Relaxed surfaces of VPLi (P4/nmm)

Miller indices refer to the conventional cell with roughly a = 3.8 Å, c = 6.2 Å. A slab's termination, or an adsorbate's site, needn't be the most stable one. Unless it was free, the lattice is the bulk crystal's, which may come from another functional.

A (001) slab (8 Li, 8 P and 8 V atoms), relaxed in r2SCAN:
24
Lattice="5.2349 0 0 0 5.2581 0 0 0 25.6898" pbc="T T F"
Li 1.309 0 7.345
Li 3.926 2.629 7.345
P 3.926 0 8.031
P 1.309 2.629 8.031
V 0 1.315 9.604
V 2.617 1.315 9.604
V 0 3.944 9.604
V 2.617 3.944 9.604
P 1.309 0 11.16
P 3.926 2.629 11.16
Li 3.926 0 11.926
Li 1.309 2.629 11.926
Li 1.309 0 13.764
Li 3.926 2.629 13.764
P 3.926 0 14.53
P 1.309 2.629 14.53
V 0 1.315 16.085
V 2.617 1.315 16.085
V 0 3.944 16.085
V 2.617 3.944 16.085
P 1.309 0 17.658
P 3.926 2.629 17.658
Li 3.926 0 18.345
Li 1.309 2.629 18.345

A (102) slab (20 Li, 20 P and 20 V atoms), relaxed in r2SCAN:
60
Lattice="7.4197 0 0 0.0328 9.8538 0 0 0 25.5457" pbc="T T F"
V 2.834 9.007 7.249
V 6.544 9.007 7.249
P 2.758 6.675 7.411
P 6.468 6.675 7.411
Li 0.916 4.871 8.078
Li 4.626 4.871 8.078
Li 2.792 1.893 8.242
Li 6.502 1.893 8.242
P 0.941 0.262 8.264
P 4.651 0.262 8.264
V 0.918 7.681 8.547
V 4.628 7.681 8.547
P 2.783 3.874 9.741
P 6.493 3.874 9.741
V 2.784 6.297 9.806
V 6.493 6.297 9.806
Li 2.775 9.231 10.278
Li 6.485 9.231 10.278
Li 0.926 2 10.478
Li 4.635 2 10.478
P 0.931 7.363 10.941
P 4.64 7.363 10.941
V 0.928 4.927 10.961
V 4.638 4.927 10.961
P 2.771 1.138 12.188
P 6.481 1.138 12.188
V 2.776 3.565 12.164
V 6.486 3.565 12.164
Li 2.79 6.47 12.711
Li 6.5 6.47 12.711
Li 0.936 9.124 12.835
Li 4.646 9.124 12.835
V 0.917 2.176 13.382
V 4.627 2.176 13.382
P 0.922 4.603 13.357
P 4.632 4.603 13.357
V 2.766 0.814 14.584
V 6.475 0.814 14.584
P 2.796 8.232 14.605
P 6.506 8.232 14.605
Li 2.768 3.741 15.068
Li 6.478 3.741 15.068
Li 0.951 6.364 15.267
Li 4.661 6.364 15.267
V 0.943 9.298 15.74
V 4.652 9.298 15.74
P 0.91 1.867 15.805
P 4.62 1.867 15.805
V 2.808 7.913 16.998
V 6.518 7.913 16.998
Li 0.902 3.848 17.304
Li 4.612 3.848 17.304
P 2.752 5.479 17.282
P 6.462 5.479 17.282
Li 2.777 0.87 17.468
Li 6.487 0.87 17.468
P 0.968 8.92 18.135
P 4.678 8.92 18.135
V 0.892 6.587 18.297
V 4.602 6.587 18.297
